Relaxed crystal structures

Tm6YS8 (Fm-3m), relaxed in r2SCAN:
{"group": "Fm-3m", "cell": {"a": 10.821}, "sites": [["Tm", "24d", 0, 0.25, 0.25], ["Y", "4a", 0, 0, 0], ["S", "8c", 0.25, 0.25, 0.25], ["S", "24e", 0.2537, 0, 0]]}

In6HfS8 (Fm-3m), relaxed in r2SCAN:
{"group": "Fm-3m", "cell": {"a": 11.163}, "sites": [["In", "24d", 0, 0.25, 0.25], ["Hf", "4a", 0, 0, 0], ["S", "8c", 0.25, 0.25, 0.25], ["S", "24e", 0.2308, 0, 0]]}

MgZr6S8 (Fm-3m), relaxed in r2SCAN:
{"group": "Fm-3m", "cell": {"a": 10.405}, "sites": [["Zr", "24d", 0, 0.25, 0.25], ["Mg", "4a", 0, 0, 0], ["S", "8c", 0.25, 0.25, 0.25], ["S", "24e", 0.2484, 0, 0]]}

Zr7S8 (Fm-3m), relaxed in r2SCAN:
{"group": "Fm-3m", "cell": {"a": 10.38}, "sites": [["Zr", "24d", 0, 0.25, 0.25], ["Zr", "4a", 0, 0, 0], ["S", "8c", 0.25, 0.25, 0.25], ["S", "24e", 0.2567, 0, 0]]}

InTa6S8 (P-3), relaxed in r2SCAN:
{"group": "P-3", "cell": {"a": 9.666, "c": 3.344}, "sites": [["Ta", "6g", 0.485, 0.1081, 0.2494], ["In", "1a", 0, 0, 0], ["S", "2d", "1/3", "2/3", 0.2503], ["S", "6g", 0.3448, 0.2846, 0.2515]]}

KV6S8 (P-6), relaxed in r2SCAN:
{"group": "P-6", "cell": {"a": 9.346, "c": 3.498}, "sites": [["V", "3j", 0.4823, 0.1283, 0], ["V", "3k", 0.5115, 0.8719, 0.5], ["K", "1a", 0, 0, 0], ["S", "1c", "1/3", "2/3", 0], ["S", "1f", "2/3", "1/3", 0.5], ["S", "3j", 0.3589, 0.3125, 0], ["S", "3k", 0.6509, 0.6977, 0.5]]}

CsNb6S8 (P-6), relaxed in PBEsol:
{"group": "P-6", "cell": {"a": 9.633, "c": 3.371}, "sites": [["Nb", "3j", 0.4829, 0.1136, 0], ["Nb", "3k", 0.5098, 0.8868, 0.5], ["Cs", "1a", 0, 0, 0], ["S", "1c", "1/3", "2/3", 0], ["S", "1f", "2/3", "1/3", 0.5], ["S", "3j", 0.3554, 0.296, 0], ["S", "3k", 0.6555, 0.7147, 0.5]]}

BaNb6S8 (P-6), relaxed in PBEsol:
{"group": "P-6", "cell": {"a": 9.473, "c": 3.416}, "sites": [["Nb", "3j", 0.4822, 0.1145, 0], ["Nb", "3k", 0.506, 0.8865, 0.5], ["Ba", "1a", 0, 0, 0], ["S", "1c", "1/3", "2/3", 0], ["S", "1f", "2/3", "1/3", 0.5], ["S", "3j", 0.3495, 0.2951, 0], ["S", "3k", 0.6683, 0.7225, 0.5]]}

PbNb6S8 (P-3), relaxed in PBEsol:
{"group": "P-3", "cell": {"a": 9.499, "c": 3.362}, "sites": [["Nb", "6g", 0.4873, 0.1142, 0.2483], ["Pb", "1a", 0, 0, 0], ["S", "2d", "1/3", "2/3", 0.2512], ["S", "6g", 0.3412, 0.2853, 0.2529]]}

AgNb6S8 (P-6), relaxed in PBEsol:
{"group": "P-6", "cell": {"a": 9.45, "c": 3.342}, "sites": [["Nb", "3j", 0.4887, 0.1163, 0], ["Nb", "3k", 0.5146, 0.884, 0.5], ["Ag", "1a", 0, 0, 0], ["S", "1c", "1/3", "2/3", 0], ["S", "1f", "2/3", "1/3", 0.5], ["S", "3j", 0.3353, 0.2807, 0], ["S", "3k", 0.6581, 0.7136, 0.5]]}

CsTa6S8 (P-6), relaxed in PBEsol:
{"group": "P-6", "cell": {"a": 9.618, "c": 3.348}, "sites": [["Ta", "3j", 0.4821, 0.1119, 0], ["Ta", "3k", 0.5108, 0.8885, 0.5], ["Cs", "1a", 0, 0, 0], ["S", "1c", "1/3", "2/3", 0], ["S", "1f", "2/3", "1/3", 0.5], ["S", "3j", 0.355, 0.2937, 0], ["S", "3k", 0.6557, 0.7169, 0.5]]}

RbNb6S8 (P-6), relaxed in r2SCAN:
{"group": "P-6", "cell": {"a": 9.742, "c": 3.396}, "sites": [["Nb", "3j", 0.4826, 0.1095, 0], ["Nb", "3k", 0.51, 0.891, 0.5], ["Rb", "1a", 0, 0, 0], ["S", "1c", "1/3", "2/3", 0], ["S", "1f", "2/3", "1/3", 0.5], ["S", "3j", 0.3534, 0.2944, 0], ["S", "3k", 0.6574, 0.7162, 0.5]]}
